Relaxed structures: P-3m1 MgCl2(0001) on I-42d AgAlS2(110)

7 cells of MgCl2(0001) on 2 of AgAlS2(110), with [1-100] along [1-11]; the film is strained by +4.5% and +0.2% in the plane and −1.4% along its normal. The learned potential PET-MAD placed the film on the substrate, for up to three pairs of terminations. DFT then relaxed up to 6 Å on each side of the interface, with the rest of the substrate held and the rest of the film rigid, and the same atoms of each slab alone.

The interface (18 Ag, 18 Al, 56 Cl, 28 Mg and 36 S atoms), relaxed in r2SCAN+rVV10:
156
Lattice="6.5342 0 0 -3.0976 12.696 0 0 0 53.76" pbc="T T F"
S 4.639 3.828 6.883
S 3.09 10.176 6.883
S 2.456 0.876 7.547
S 0.907 7.224 7.547
Al 2.968 2.999 7.927
Ag -1.298 5.989 7.865
Al 1.419 9.347 7.927
Ag -2.847 12.337 7.865
Ag 5.514 3.275 9.183
Ag 3.965 9.623 9.183
S 1.521 4.042 9.266
S -0.028 10.39 9.266
Al 1.729 6.293 9.405
Al 0.18 12.641 9.405
S 5.388 0.724 9.655
S 3.84 7.072 9.655
S 2.159 0.625 11.262
S 0.61 6.973 11.262
Al 0.005 0.001 11.448
Al -1.544 6.349 11.448
Ag 2.505 3.14 11.458
Ag 0.956 9.488 11.458
S 4.874 4.096 11.582
S 3.325 10.443 11.582
S 5.634 0.933 13.279
S 4.085 7.281 13.279
Ag 3.267 0 13.457
Al -0.774 3.174 13.457
Ag 1.718 6.348 13.457
Al -2.323 9.522 13.457
S 1.372 3.828 13.635
S -0.176 10.175 13.635
S 4.639 3.828 15.297
S 3.091 10.175 15.297
Ag 0 0 15.475
Al 2.493 3.174 15.475
Ag -1.549 6.348 15.475
Al 0.944 9.522 15.475
S 2.367 0.933 15.653
S 0.818 7.281 15.653
S 1.592 4.107 17.315
S 0.043 10.455 17.315
Al 3.267 0 17.493
Ag -0.774 3.174 17.493
Al 1.718 6.348 17.493
Ag -2.323 9.522 17.493
S 5.414 0.654 17.671
S 3.865 7.002 17.671
S 2.16 0.627 19.366
S 0.606 6.99 19.354
Ag 2.513 3.151 19.493
Al 4.982 6.339 19.502
Ag 0.954 9.52 19.509
Al 3.432 12.69 19.505
S 4.878 4.099 19.699
S 3.328 10.448 19.693
S 5.57 0.942 21.308
S 4.034 7.286 21.308
Al -2.28 9.521 21.542
Al -0.73 3.176 21.552
S 1.403 3.938 21.68
Ag 1.56 6.569 21.724
S -0.149 10.281 21.706
Ag 3.104 0.223 21.769
Al 2.748 2.793 23.03
Al 1.207 9.1 23.018
Ag -1.191 6.166 23.15
Ag -2.755 12.513 23.152
S 4.72 3.731 23.437
S 3.162 10.076 23.418
S 2.33 0.947 24.03
S 0.836 7.237 24.013
Cl -0.157 1.268 26.909
Cl 3.141 3.113 26.901
Cl -0.099 4.925 26.887
Cl 3.211 6.754 26.92
Cl -0.069 8.589 27.003
Cl 3.228 10.361 26.997
Cl 0.007 12.125 26.987
Mg 0.957 3.103 28.23
Mg 4.257 4.924 28.244
Mg 1.018 6.73 28.245
Mg 4.209 1.285 28.25
Mg 4.302 8.546 28.323
Mg -2.182 12.17 28.302
Mg 1.06 10.36 28.372
Cl 2.029 1.311 29.597
Cl 5.321 3.105 29.579
Cl 2.074 4.911 29.58
Cl -1.156 6.704 29.614
Cl 2.129 8.513 29.651
Cl -1.134 10.364 29.684
Cl 2.181 12.2 29.654
Cl -0.096 1.268 32.692
Cl 3.195 3.081 32.692
Cl -0.048 4.895 32.692
Cl 3.244 6.709 32.692
Cl 0.001 8.522 32.692
Cl 3.292 10.336 32.692
Cl 0.049 12.15 32.692
Mg 4.26 1.266 34.027
Mg 1.017 3.08 34.027
Mg 4.308 4.894 34.027
Mg 1.065 6.707 34.027
Mg 4.356 8.521 34.027
Mg 1.114 10.335 34.027
Mg -2.129 12.148 34.027
Cl 2.079 1.264 35.363
Cl 5.371 3.078 35.363
Cl 2.128 4.891 35.363
Cl -1.115 6.705 35.363
Cl 2.176 8.519 35.363
Cl -1.067 10.332 35.363
Cl 2.225 12.146 35.363
Cl -0.096 1.268 38.457
Cl 3.195 3.081 38.457
Cl -0.048 4.895 38.457
Cl 3.244 6.709 38.457
Cl 0.001 8.522 38.457
Cl 3.292 10.336 38.457
Cl 0.049 12.15 38.457
Mg 4.26 1.266 39.792
Mg 1.017 3.08 39.792
Mg 4.308 4.894 39.792
Mg 1.065 6.707 39.792
Mg 4.356 8.521 39.792
Mg 1.114 10.335 39.792
Mg -2.129 12.148 39.792
Cl 2.079 1.264 41.128
Cl 5.371 3.078 41.128
Cl 2.128 4.891 41.128
Cl -1.115 6.705 41.128
Cl 2.176 8.519 41.128
Cl -1.067 10.332 41.128
Cl 2.225 12.146 41.128
Cl -0.064 1.249 44.208
Cl 3.227 3.063 44.208
Cl -0.016 4.876 44.208
Cl 3.276 6.69 44.208
Cl 0.033 8.504 44.208
Cl 3.324 10.318 44.208
Cl 0.081 12.131 44.208
Mg 4.29 1.248 45.542
Mg 1.048 3.062 45.542
Mg 4.339 4.876 45.542
Mg 1.096 6.689 45.542
Mg 4.387 8.503 45.542
Mg 1.144 10.317 45.542
Mg -2.098 12.13 45.542
Cl 2.114 1.247 46.889
Cl 5.405 3.061 46.889
Cl 2.162 4.875 46.889
Cl -1.081 6.688 46.889
Cl 2.211 8.502 46.889
Cl -1.032 10.316 46.889
Cl 2.259 12.13 46.889

The strained slab of P-3m1 MgCl2(0001) alone (56 Cl and 28 Mg atoms), relaxed in r2SCAN+rVV10:
84
Lattice="6.5342 0 0 -3.0976 12.696 0 0 0 33.6" pbc="T T F"
Cl -0.148 1.294 6.826
Cl 3.142 3.108 6.826
Cl -0.1 4.924 6.827
Cl 3.19 6.736 6.827
Cl -0.052 8.55 6.825
Cl 3.239 10.363 6.826
Cl -0.004 12.179 6.826
Mg 4.205 1.296 8.169
Mg 0.961 3.109 8.168
Mg 4.253 4.922 8.17
Mg 1.01 6.737 8.169
Mg 4.302 8.55 8.169
Mg 1.058 10.365 8.169
Mg -2.184 12.177 8.17
Cl 2.029 1.293 9.501
Cl 5.321 3.107 9.504
Cl 2.078 4.92 9.502
Cl -1.165 6.734 9.503
Cl 2.127 8.549 9.502
Cl -1.116 10.36 9.503
Cl 2.175 12.175 9.503
Cl -0.091 1.268 12.578
Cl 3.2 3.082 12.578
Cl -0.043 4.896 12.578
Cl 3.248 6.709 12.578
Cl 0.006 8.523 12.578
Cl 3.297 10.337 12.578
Cl 0.054 12.15 12.578
Mg 4.264 1.267 13.913
Mg 1.021 3.08 13.913
Mg 4.313 4.894 13.913
Mg 1.07 6.708 13.913
Mg 4.361 8.522 13.913
Mg 1.118 10.335 13.913
Mg -2.125 12.149 13.913
Cl 2.084 1.265 15.249
Cl 5.375 3.078 15.249
Cl 2.133 4.892 15.249
Cl -1.11 6.706 15.249
Cl 2.181 8.519 15.249
Cl -1.062 10.333 15.249
Cl 2.229 12.147 15.249
Cl -0.091 1.268 18.343
Cl 3.2 3.082 18.343
Cl -0.043 4.896 18.343
Cl 3.248 6.709 18.343
Cl 0.006 8.523 18.343
Cl 3.297 10.337 18.343
Cl 0.054 12.15 18.343
Mg 4.264 1.267 19.678
Mg 1.021 3.08 19.678
Mg 4.313 4.894 19.678
Mg 1.07 6.708 19.678
Mg 4.361 8.522 19.678
Mg 1.118 10.335 19.678
Mg -2.125 12.149 19.678
Cl 2.084 1.265 21.014
Cl 5.375 3.078 21.014
Cl 2.133 4.892 21.014
Cl -1.11 6.706 21.014
Cl 2.181 8.519 21.014
Cl -1.062 10.333 21.014
Cl 2.229 12.147 21.014
Cl -0.059 1.25 24.094
Cl 3.232 3.063 24.094
Cl -0.011 4.877 24.094
Cl 3.28 6.691 24.094
Cl 0.038 8.504 24.094
Cl 3.329 10.318 24.094
Cl 0.086 12.132 24.094
Mg 4.295 1.249 25.428
Mg 1.052 3.062 25.428
Mg 4.344 4.876 25.428
Mg 1.101 6.69 25.428
Mg 4.392 8.504 25.428
Mg 1.149 10.317 25.428
Mg -2.094 12.131 25.428
Cl 2.119 1.248 26.775
Cl 5.41 3.062 26.775
Cl 2.167 4.875 26.775
Cl -1.076 6.689 26.775
Cl 2.215 8.503 26.775
Cl -1.027 10.316 26.775
Cl 2.264 12.13 26.775
